Relaxed structures: Hf3Pt2Ni

Superlattices of Hf3Pt2Ni and Zr3Pt2Ni were built with (010) interfaces. Each has n planes of Hf and then n of Zr, and n was varied. Indices refer to the conventional cell of the ordered crystal (P21/m). Each stands free: its atoms and lattice relaxed, so the two kinds of layer share one in-plane lattice. The two pure crystals are given unstrained, in the same structure.

Hf3Pt2Ni (P21/m), relaxed in PBEsol:
{"group": "P2_1/m", "cell": {"a": 5.324, "b": 4.246, "c": 9.37, "beta": 97.58}, "sites": [["Hf", "2e", 0.1053, 0.75, 0.2782], ["Hf", "2e", 0.2261, 0.75, 0.9519], ["Hf", "2e", 0.384, 0.75, 0.6222], ["Ni", "2e", 0.2711, 0.25, 0.1315], ["Pt", "2e", 0.1546, 0.25, 0.4668], ["Pt", "2e", 0.4115, 0.25, 0.8096]]}

Hf3Pt2Ni (P21/m), relaxed in r2SCAN+rVV10:
{"group": "P2_1/m", "cell": {"a": 5.345, "b": 4.248, "c": 9.394, "beta": 97.26}, "sites": [["Hf", "2e", 0.1061, 0.75, 0.2782], ["Hf", "2e", 0.227, 0.75, 0.9531], ["Hf", "2e", 0.3814, 0.75, 0.6224], ["Ni", "2e", 0.269, 0.25, 0.1328], ["Pt", "2e", 0.1566, 0.25, 0.4656], ["Pt", "2e", 0.4099, 0.25, 0.8098]]}

Hf3Pt2Ni (P21/m), relaxed in HSE06:
{"group": "P2_1/m", "cell": {"a": 5.378, "b": 4.295, "c": 9.365, "beta": 97.46}, "sites": [["Hf", "2e", 0.1093, 0.75, 0.2798], ["Hf", "2e", 0.2302, 0.75, 0.9526], ["Hf", "2e", 0.3809, 0.75, 0.6216], ["Ni", "2e", 0.2716, 0.25, 0.1327], ["Pt", "2e", 0.155, 0.25, 0.4669], ["Pt", "2e", 0.4098, 0.25, 0.8091]]}

Hf3Zr3Pt4Ni2 (Pm), 1 + 1 superlattice, relaxed in PBEsol:
{"group": "Pm", "cell": {"a": 5.333, "b": 4.241, "c": 9.46, "beta": 97.02}, "sites": [["Hf", "1a", 0.1042, 0, 0.279], ["Hf", "1a", 0.229, 0, 0.9533], ["Hf", "1a", 0.3837, 0, 0.6231], ["Ni", "1a", 0.7275, 0, 0.8669], ["Ni", "1b", 0.2699, 0.5, 0.132], ["Pt", "1a", 0.5861, 0, 0.1901], ["Pt", "1a", 0.847, 0, 0.5333], ["Pt", "1b", 0.1555, 0.5, 0.4666], ["Pt", "1b", 0.4109, 0.5, 0.81], ["Zr", "1b", 0.6169, 0.5, 0.3773], ["Zr", "1b", 0.7729, 0.5, 0.047], ["Zr", "1b", 0.8965, 0.5, 0.7214]]}

Hf3Zr3Pt4Ni2 (Pm), 1 + 1 superlattice, relaxed in r2SCAN+rVV10:
{"group": "Pm", "cell": {"a": 5.364, "b": 4.245, "c": 9.497, "beta": 96.93}, "sites": [["Hf", "1a", 0.1053, 0, 0.279], ["Hf", "1a", 0.2303, 0, 0.9541], ["Hf", "1a", 0.382, 0, 0.623], ["Ni", "1a", 0.7293, 0, 0.8661], ["Ni", "1b", 0.2668, 0.5, 0.1328], ["Pt", "1a", 0.5869, 0, 0.1902], ["Pt", "1a", 0.8457, 0, 0.5344], ["Pt", "1b", 0.158, 0.5, 0.4655], ["Pt", "1b", 0.4092, 0.5, 0.8097], ["Zr", "1b", 0.6194, 0.5, 0.3774], ["Zr", "1b", 0.7715, 0.5, 0.0462], ["Zr", "1b", 0.8956, 0.5, 0.7216]]}

Hf3Zr3Pt4Ni2 (Pm), 1 + 1 superlattice, relaxed in HSE06:
{"group": "Pm", "cell": {"a": 5.389, "b": 4.286, "c": 9.441, "beta": 97.13}, "sites": [["Hf", "1a", 0.1095, 0, 0.2805], ["Hf", "1a", 0.2321, 0, 0.9537], ["Hf", "1a", 0.381, 0, 0.6223], ["Ni", "1a", 0.7265, 0, 0.8665], ["Ni", "1b", 0.2701, 0.5, 0.1326], ["Pt", "1a", 0.5887, 0, 0.1909], ["Pt", "1a", 0.8467, 0, 0.533], ["Pt", "1b", 0.157, 0.5, 0.4669], ["Pt", "1b", 0.4083, 0.5, 0.8093], ["Zr", "1b", 0.6205, 0.5, 0.378], ["Zr", "1b", 0.7683, 0.5, 0.0464], ["Zr", "1b", 0.8914, 0.5, 0.7199]]}

Hf3Zr3Pt4Ni2 (P-1), 2 + 2 superlattice, relaxed in PBEsol:
{"group": "P-1", "cell": {"a": 5.331, "b": 8.487, "c": 9.458, "alpha": 90.0, "beta": 82.9, "gamma": 90.0}, "sites": [["Hf", "2i", 0.1055, 0.8777, 0.7207], ["Hf", "2i", 0.2296, 0.8779, 0.0462], ["Hf", "2i", 0.382, 0.8734, 0.3778], ["Ni", "2i", 0.2697, 0.1237, 0.8668], ["Ni", "2i", 0.2735, 0.6265, 0.8686], ["Pt", "2i", 0.1513, 0.6259, 0.5353], ["Pt", "2i", 0.157, 0.1241, 0.5313], ["Pt", "2i", 0.4116, 0.1232, 0.1923], ["Pt", "2i", 0.4129, 0.6268, 0.1878], ["Zr", "2i", 0.1025, 0.3723, 0.7215], ["Zr", "2i", 0.2258, 0.3721, 0.0477], ["Zr", "2i", 0.3853, 0.3766, 0.3764]]}

Hf3Zr3Pt4Ni2 (P-1), 2 + 2 superlattice, relaxed in r2SCAN+rVV10:
{"group": "P-1", "cell": {"a": 5.362, "b": 8.492, "c": 9.497, "alpha": 89.99, "beta": 83.06, "gamma": 90.0}, "sites": [["Hf", "2i", 0.1059, 0.8775, 0.7209], ["Hf", "2i", 0.2302, 0.878, 0.0455], ["Hf", "2i", 0.3799, 0.874, 0.3778], ["Ni", "2i", 0.2676, 0.1234, 0.8659], ["Ni", "2i", 0.2705, 0.6268, 0.8677], ["Pt", "2i", 0.1536, 0.6263, 0.5359], ["Pt", "2i", 0.1587, 0.1237, 0.5329], ["Pt", "2i", 0.4108, 0.123, 0.192], ["Pt", "2i", 0.411, 0.6271, 0.1883], ["Zr", "2i", 0.1039, 0.3725, 0.7216], ["Zr", "2i", 0.2279, 0.372, 0.0466], ["Zr", "2i", 0.3829, 0.3761, 0.3765]]}

Hf3Zr3Pt4Ni2 (P-1), 2 + 2 superlattice, relaxed in HSE06:
{"group": "P-1", "cell": {"a": 5.386, "b": 8.576, "c": 9.44, "alpha": 90.0, "beta": 82.9, "gamma": 90.0}, "sites": [["Hf", "2i", 0.1102, 0.877, 0.7193], ["Hf", "2i", 0.2318, 0.8772, 0.0461], ["Hf", "2i", 0.3791, 0.8744, 0.3782], ["Ni", "2i", 0.2712, 0.124, 0.8664], ["Ni", "2i", 0.2729, 0.626, 0.8675], ["Pt", "2i", 0.1535, 0.6256, 0.5342], ["Pt", "2i", 0.1567, 0.1244, 0.5318], ["Pt", "2i", 0.4094, 0.1238, 0.192], ["Pt", "2i", 0.4097, 0.6263, 0.1894], ["Zr", "2i", 0.1082, 0.3729, 0.72], ["Zr", "2i", 0.2316, 0.3728, 0.0467], ["Zr", "2i", 0.3813, 0.3756, 0.3774]]}

Zr3Pt2Ni (P21/m), relaxed in r2SCAN+rVV10:
{"group": "P2_1/m", "cell": {"a": 5.383, "b": 4.243, "c": 9.602, "beta": 96.61}, "sites": [["Ni", "2e", 0.2686, 0.25, 0.1338], ["Pt", "2e", 0.1556, 0.25, 0.4654], ["Pt", "2e", 0.4126, 0.25, 0.8099], ["Zr", "2e", 0.1034, 0.75, 0.2792], ["Zr", "2e", 0.2315, 0.75, 0.9548], ["Zr", "2e", 0.3815, 0.75, 0.6232]]}

Zr3Pt2Ni (P21/m), relaxed in HSE06:
{"group": "P2_1/m", "cell": {"a": 5.404, "b": 4.28, "c": 9.507, "beta": 96.95}, "sites": [["Ni", "2e", 0.2719, 0.25, 0.1332], ["Pt", "2e", 0.1548, 0.25, 0.4667], ["Pt", "2e", 0.4106, 0.25, 0.8093], ["Zr", "2e", 0.1081, 0.75, 0.2806], ["Zr", "2e", 0.2337, 0.75, 0.9542], ["Zr", "2e", 0.3802, 0.75, 0.6225]]}
